Relaxed structures: P63/mmc MoSe2(0001) on Pm-3m CsAu(110)

10 cells of MoSe2(0001) on 4 of CsAu(110), with [1-100] along [1-10]; the film is strained by +3.9% and +1.8% in the plane and −1.2% along its normal. The learned potential PET-MAD placed the film on the substrate, for up to three pairs of terminations. DFT then relaxed up to 6 Å on each side of the interface, with the rest of the substrate held and the rest of the film rigid, and the same atoms of each slab alone.

The interface (32 Au, 32 Cs, 40 Mo and 80 Se atoms), relaxed in r2SCAN+rVV10:
184
Lattice="0 5.9535 0 -16.839 0 0 0 0 60.48" pbc="T T F"
Cs -16.837 2.978 6.842
Cs -12.627 2.978 6.842
Cs -8.417 2.978 6.842
Cs -4.208 2.978 6.842
Au -14.737 0.001 7.024
Au -10.528 0.001 7.024
Au -6.318 0.001 7.024
Au -2.108 0.001 7.024
Au -14.738 2.978 9.8
Au -10.528 2.978 9.8
Au -6.319 2.978 9.8
Au -2.109 2.978 9.8
Cs -12.63 0.001 9.896
Cs -8.42 0.001 9.896
Cs -4.211 0.001 9.896
Cs -0.001 0.001 9.896
Au -14.734 0 12.817
Au -10.524 0 12.817
Au -6.315 0 12.817
Au -2.105 0 12.817
Cs -12.629 2.977 12.817
Cs -8.419 2.977 12.817
Cs -4.21 2.977 12.817
Cs 0 2.977 12.817
Cs -12.629 0 15.794
Cs -8.419 0 15.794
Cs -4.21 0 15.794
Cs 0 0 15.794
Au -14.734 2.977 15.794
Au -10.524 2.977 15.794
Au -6.315 2.977 15.794
Au -2.105 2.977 15.794
Au -14.734 0 18.771
Au -10.524 0 18.771
Au -6.315 0 18.771
Au -2.105 0 18.771
Cs -12.629 2.977 18.771
Cs -8.419 2.977 18.771
Cs -4.21 2.977 18.771
Cs 0 2.977 18.771
Cs -12.629 0 21.748
Cs -8.419 0 21.748
Cs -4.21 0 21.748
Cs 0 0 21.748
Au -14.734 2.977 21.748
Au -10.524 2.977 21.748
Au -6.315 2.977 21.748
Au -2.105 2.977 21.748
Au -14.731 0.019 24.718
Au -2.097 0.018 24.717
Au -10.517 5.948 24.72
Au -6.314 5.947 24.721
Cs -16.833 3.007 24.763
Cs -12.623 2.984 24.765
Cs -8.415 2.958 24.769
Cs -4.21 2.983 24.765
Cs -12.628 0.013 27.649
Cs -4.193 0.007 27.648
Cs -16.83 0.105 27.663
Cs -8.413 5.865 27.66
Au -10.506 2.917 27.848
Au -6.319 2.913 27.849
Au -14.722 3.045 27.818
Au -2.1 3.041 27.812
Se -15.109 1.468 30.861
Se -11.737 1.488 30.875
Se -8.377 1.5 30.881
Se -5.018 1.489 30.877
Se -1.649 1.468 30.862
Se -16.797 4.426 30.873
Se -13.436 4.441 30.872
Se -3.32 4.444 30.871
Se -10.066 4.468 30.863
Se -6.689 4.469 30.862
Mo -16.798 0.467 32.499
Mo -13.43 0.476 32.504
Mo -10.061 0.489 32.508
Mo -6.694 0.49 32.509
Mo -3.326 0.476 32.506
Mo -15.112 3.439 32.494
Mo -1.645 3.44 32.494
Mo -11.742 3.462 32.494
Mo -8.377 3.476 32.49
Mo -5.013 3.463 32.494
Se -15.116 1.467 34.125
Se -11.748 1.485 34.127
Se -8.378 1.498 34.128
Se -5.008 1.487 34.129
Se -1.639 1.468 34.126
Se -16.798 4.44 34.121
Se -13.43 4.449 34.123
Se -3.325 4.449 34.124
Se -10.06 4.463 34.125
Se -6.694 4.463 34.126
Se -16.799 0.462 37.334
Se -13.431 0.462 37.334
Se -10.063 0.462 37.334
Se -6.695 0.462 37.334
Se -3.328 0.462 37.334
Se -15.115 3.439 37.334
Se -11.747 3.439 37.334
Se -8.379 3.439 37.334
Se -5.011 3.439 37.334
Se -1.644 3.439 37.334
Mo -15.115 1.46 38.965
Mo -11.747 1.46 38.965
Mo -8.379 1.46 38.965
Mo -5.011 1.46 38.965
Mo -1.644 1.46 38.965
Mo -16.799 4.437 38.965
Mo -13.431 4.437 38.965
Mo -10.063 4.437 38.965
Mo -6.695 4.437 38.965
Mo -3.328 4.437 38.965
Se -16.799 0.462 40.596
Se -13.431 0.462 40.596
Se -10.063 0.462 40.596
Se -6.696 0.462 40.596
Se -3.328 0.462 40.596
Se -15.115 3.439 40.596
Se -11.747 3.439 40.596
Se -8.38 3.439 40.596
Se -5.012 3.439 40.596
Se -1.644 3.439 40.596
Se -15.113 1.46 43.818
Se -11.745 1.46 43.818
Se -8.377 1.46 43.818
Se -5.009 1.46 43.818
Se -1.641 1.46 43.818
Se -16.797 4.437 43.818
Se -13.429 4.437 43.818
Se -10.061 4.437 43.818
Se -6.693 4.437 43.818
Se -3.325 4.437 43.818
Mo -16.797 0.462 45.449
Mo -13.429 0.462 45.449
Mo -10.061 0.462 45.449
Mo -6.693 0.462 45.449
Mo -3.325 0.462 45.449
Mo -15.113 3.439 45.449
Mo -11.745 3.439 45.449
Mo -8.377 3.439 45.449
Mo -5.009 3.439 45.449
Mo -1.641 3.439 45.449
Se -15.113 1.46 47.08
Se -11.745 1.46 47.08
Se -8.377 1.46 47.08
Se -5.01 1.46 47.08
Se -1.642 1.46 47.08
Se -16.797 4.436 47.08
Se -13.429 4.436 47.08
Se -10.061 4.436 47.08
Se -6.694 4.436 47.08
Se -3.326 4.436 47.08
Se -16.795 0.444 50.312
Se -13.428 0.444 50.312
Se -10.06 0.444 50.312
Se -6.692 0.444 50.312
Se -3.324 0.444 50.312
Se -15.111 3.421 50.312
Se -11.744 3.421 50.312
Se -8.376 3.421 50.312
Se -5.008 3.421 50.312
Se -1.64 3.421 50.312
Mo -15.111 1.445 51.932
Mo -11.743 1.445 51.932
Mo -8.375 1.445 51.932
Mo -5.007 1.445 51.932
Mo -1.639 1.445 51.932
Mo -16.794 4.422 51.932
Mo -13.427 4.422 51.932
Mo -10.059 4.422 51.932
Mo -6.691 4.422 51.932
Mo -3.323 4.422 51.932
Se -16.793 0.445 53.558
Se -13.425 0.445 53.558
Se -10.057 0.445 53.558
Se -6.69 0.445 53.558
Se -3.322 0.445 53.558
Se -15.109 3.422 53.558
Se -11.741 3.422 53.558
Se -8.374 3.422 53.558
Se -5.006 3.422 53.558
Se -1.638 3.422 53.558

The strained slab of P63/mmc MoSe2(0001) alone (40 Mo and 80 Se atoms), relaxed in r2SCAN+rVV10:
120
Lattice="0 5.9535 0 -16.839 0 0 0 0 35.84" pbc="T T F"
Se -15.107 1.478 6.573
Se -11.74 1.478 6.573
Se -8.372 1.478 6.573
Se -5.004 1.478 6.573
Se -1.636 1.478 6.573
Se -16.791 4.455 6.573
Se -13.424 4.455 6.573
Se -10.056 4.455 6.573
Se -6.688 4.455 6.573
Se -3.32 4.455 6.573
Mo -16.791 0.479 8.198
Mo -13.424 0.479 8.198
Mo -10.056 0.479 8.198
Mo -6.688 0.479 8.198
Mo -3.32 0.479 8.198
Mo -15.107 3.456 8.198
Mo -11.74 3.456 8.198
Mo -8.372 3.456 8.198
Mo -5.004 3.456 8.198
Mo -1.636 3.456 8.198
Se -15.107 1.478 9.825
Se -11.74 1.478 9.825
Se -8.372 1.478 9.825
Se -5.004 1.478 9.825
Se -1.636 1.478 9.825
Se -16.791 4.455 9.825
Se -13.424 4.455 9.825
Se -10.056 4.455 9.825
Se -6.688 4.455 9.825
Se -3.32 4.454 9.825
Se -16.79 0.447 13.047
Se -13.422 0.447 13.047
Se -10.054 0.447 13.047
Se -6.687 0.447 13.047
Se -3.319 0.447 13.047
Se -15.106 3.424 13.047
Se -11.738 3.424 13.047
Se -8.37 3.424 13.047
Se -5.003 3.424 13.047
Se -1.635 3.424 13.047
Mo -15.106 1.445 14.678
Mo -11.738 1.445 14.678
Mo -8.37 1.445 14.678
Mo -5.003 1.445 14.678
Mo -1.635 1.445 14.678
Mo -16.79 4.422 14.678
Mo -13.422 4.422 14.678
Mo -10.054 4.422 14.678
Mo -6.686 4.422 14.678
Mo -3.319 4.422 14.678
Se -16.79 0.447 16.309
Se -13.422 0.447 16.309
Se -10.055 0.447 16.309
Se -6.687 0.447 16.309
Se -3.319 0.447 16.309
Se -15.106 3.423 16.309
Se -11.739 3.423 16.309
Se -8.371 3.423 16.309
Se -5.003 3.423 16.309
Se -1.635 3.423 16.309
Se -15.104 1.444 19.531
Se -11.736 1.444 19.531
Se -8.368 1.444 19.531
Se -5 1.444 19.531
Se -1.633 1.444 19.531
Se -16.788 4.421 19.531
Se -13.42 4.421 19.531
Se -10.052 4.421 19.531
Se -6.684 4.421 19.531
Se -3.317 4.421 19.531
Mo -16.788 0.447 21.162
Mo -13.42 0.447 21.162
Mo -10.052 0.447 21.162
Mo -6.684 0.447 21.162
Mo -3.317 0.447 21.162
Mo -15.104 3.424 21.162
Mo -11.736 3.424 21.162
Mo -8.368 3.424 21.162
Mo -5 3.424 21.162
Mo -1.633 3.424 21.162
Se -15.104 1.444 22.794
Se -11.736 1.444 22.794
Se -8.369 1.444 22.794
Se -5.001 1.444 22.794
Se -1.633 1.444 22.794
Se -16.788 4.421 22.794
Se -13.42 4.421 22.794
Se -10.053 4.421 22.794
Se -6.685 4.421 22.794
Se -3.317 4.421 22.794
Se -16.787 0.429 26.025
Se -13.419 0.429 26.025
Se -10.051 0.429 26.025
Se -6.683 0.429 26.025
Se -3.315 0.429 26.025
Se -15.103 3.406 26.025
Se -11.735 3.406 26.025
Se -8.367 3.406 26.025
Se -4.999 3.406 26.025
Se -1.632 3.406 26.025
Mo -15.102 1.429 27.646
Mo -11.734 1.429 27.646
Mo -8.366 1.429 27.646
Mo -4.998 1.429 27.646
Mo -1.631 1.429 27.646
Mo -16.786 4.406 27.646
Mo -13.418 4.406 27.646
Mo -10.05 4.406 27.646
Mo -6.682 4.406 27.646
Mo -3.314 4.406 27.646
Se -16.784 0.43 29.271
Se -13.416 0.43 29.271
Se -10.049 0.43 29.271
Se -6.681 0.43 29.271
Se -3.313 0.43 29.271
Se -15.1 3.407 29.271
Se -11.733 3.407 29.271
Se -8.365 3.407 29.271
Se -4.997 3.407 29.271
Se -1.629 3.407 29.271
